Relaxed structures: I4/mmm Pt2Si(101) on I4/mmm Bi2O2Te(101)

4 cells of Pt2Si(101) on 2 of Bi2O2Te(101), with [11-1] along [010]; the film is strained by −0.9% and −5.0% in the plane and +3.7% along its normal. The learned potential PET-MAD placed the film on the substrate, for up to three pairs of terminations. DFT then relaxed up to 6 Å on each side of the interface, with the rest of the substrate held and the rest of the film rigid, and the same atoms of each slab alone.

The interface (24 Bi, 24 O, 32 Pt, 16 Si and 12 Te atoms), relaxed in r2SCAN+rVV10:
108
Lattice="3.9797 0 0 0 13.3053 0 0 0 50.4" pbc="T T F"
Bi 3.97 1.499 7.683
Bi 1.98 8.152 7.683
O 1.988 2.646 7.94
O 3.978 9.298 7.94
Te 0 5.936 8.614
Te 1.99 12.588 8.614
O 3.979 2.259 9.729
O 1.989 8.912 9.729
Bi 1.988 3.418 9.961
Bi 3.978 10.07 9.961
Bi 3.979 0.477 11.28
Bi 1.989 7.129 11.28
O 1.991 1.7 11.588
O 0.002 8.352 11.588
Te 0 4.761 12.522
Te 1.99 11.414 12.522
O 0 1.137 13.472
O 1.99 7.79 13.472
Bi 1.99 2.31 13.839
Bi 0 8.963 13.839
Bi 1.99 6.022 15.003
Bi 0 12.675 15.003
O 1.99 0.542 15.37
O 0 7.195 15.37
Te 0 3.571 16.32
Te 1.99 10.224 16.32
O 1.99 6.6 17.269
O 0 13.252 17.269
Bi 1.99 1.12 17.637
Bi 0 7.772 17.637
Bi 1.99 4.832 18.8
Bi 0 11.485 18.8
O 0 6.005 19.168
O 1.99 12.657 19.168
Te 0 2.381 20.117
Te 1.99 9.033 20.117
O 1.99 5.409 21.067
O 0 12.062 21.067
Bi 0 6.582 21.434
Bi 1.99 13.235 21.434
Bi 1.99 3.642 22.598
Bi 0 10.294 22.598
O 0 4.814 22.965
O 1.99 11.467 22.965
Te 0.01 1.196 23.884
Te 1.981 7.849 23.886
O 1.961 4.34 24.811
O 0.029 10.99 24.813
Bi 3.967 5.445 25.101
Bi 2.002 12.098 25.102
Bi 1.906 2.576 26.5
Bi 0.085 9.226 26.504
O 3.925 3.705 26.559
O 2.045 10.36 26.566
Te 0.21 0.436 28.346
O 1.898 3.536 28.397
Te 1.781 7.109 28.377
O 0.09 10.187 28.4
Bi 3.852 4.612 28.766
Bi 2.111 11.259 28.765
Pt 0.903 0.46 30.947
Pt 1.042 7.116 30.965
Pt 2.991 3.809 31.277
Pt 2.961 10.463 31.283
Si 0.976 2.655 31.85
Si 3.02 6.069 31.842
Si 2.922 12.728 31.824
Si 1.005 9.31 31.854
Pt 2.937 1.565 32.789
Pt 1.022 4.972 32.817
Pt 3.03 8.221 32.798
Pt 0.96 11.629 32.812
Pt 1.004 2.704 34.429
Pt 1.049 9.362 34.434
Pt 3.03 6.033 34.458
Pt 2.999 12.686 34.451
Si 3.022 1.613 35.29
Si 1.05 4.934 35.292
Si 3.045 8.262 35.297
Si 1.033 11.596 35.288
Pt 1.061 0.515 36.168
Pt 3.051 3.841 36.168
Pt 1.061 7.168 36.168
Pt 3.051 10.494 36.168
Pt 3.153 1.66 37.833
Pt 1.163 4.987 37.833
Pt 3.153 8.313 37.833
Pt 1.163 11.639 37.833
Si 1.168 0.564 38.693
Si 3.158 3.89 38.693
Si 1.168 7.217 38.693
Si 3.158 10.543 38.693
Pt 1.18 2.8 39.548
Pt 3.17 6.126 39.548
Pt 1.18 9.452 39.548
Pt 3.17 12.778 39.548
Pt 1.185 0.56 41.163
Pt 3.175 3.886 41.163
Pt 1.185 7.212 41.163
Pt 3.175 10.539 41.163
Si 1.184 2.769 42.139
Si 3.174 6.095 42.139
Si 1.184 9.422 42.139
Si 3.174 12.748 42.139
Pt 3.175 1.674 42.762
Pt 1.185 5 42.762
Pt 3.175 8.326 42.762
Pt 1.185 11.653 42.762

The strained slab of I4/mmm Pt2Si(101) alone (32 Pt and 16 Si atoms), relaxed in r2SCAN+rVV10:
48
Lattice="3.9797 0 0 0 13.3053 0 0 0 25.6" pbc="T T F"
Pt 0.944 0.515 7
Pt 2.934 3.841 7
Pt 0.944 7.167 7
Pt 2.934 10.494 7
Si 0.949 2.746 7.645
Si 2.938 6.072 7.645
Si 0.949 9.399 7.645
Si 2.938 12.725 7.645
Pt 2.942 1.629 8.593
Pt 0.952 4.955 8.593
Pt 2.942 8.281 8.593
Pt 0.952 11.607 8.593
Pt 0.984 2.72 10.225
Pt 2.974 6.046 10.225
Pt 0.985 9.372 10.225
Pt 2.974 12.699 10.225
Si 2.995 1.622 11.099
Si 1.005 4.949 11.099
Si 2.995 8.275 11.099
Si 1.005 11.601 11.099
Pt 1.024 0.528 11.969
Pt 3.014 3.855 11.969
Pt 1.024 7.181 11.969
Pt 3.014 10.507 11.969
Pt 3.116 1.673 13.634
Pt 1.126 5 13.634
Pt 3.116 8.326 13.634
Pt 1.126 11.652 13.634
Si 1.131 0.577 14.494
Si 3.121 3.904 14.494
Si 1.131 7.23 14.494
Si 3.121 10.556 14.494
Pt 1.143 2.813 15.349
Pt 3.133 6.139 15.349
Pt 1.143 9.465 15.349
Pt 3.133 12.792 15.349
Pt 1.149 0.573 16.964
Pt 3.138 3.899 16.964
Pt 1.149 7.226 16.964
Pt 3.138 10.552 16.964
Si 1.147 2.782 17.94
Si 3.137 6.109 17.94
Si 1.147 9.435 17.94
Si 3.137 12.761 17.94
Pt 3.138 1.687 18.564
Pt 1.148 5.013 18.564
Pt 3.138 8.34 18.564
Pt 1.148 11.666 18.564
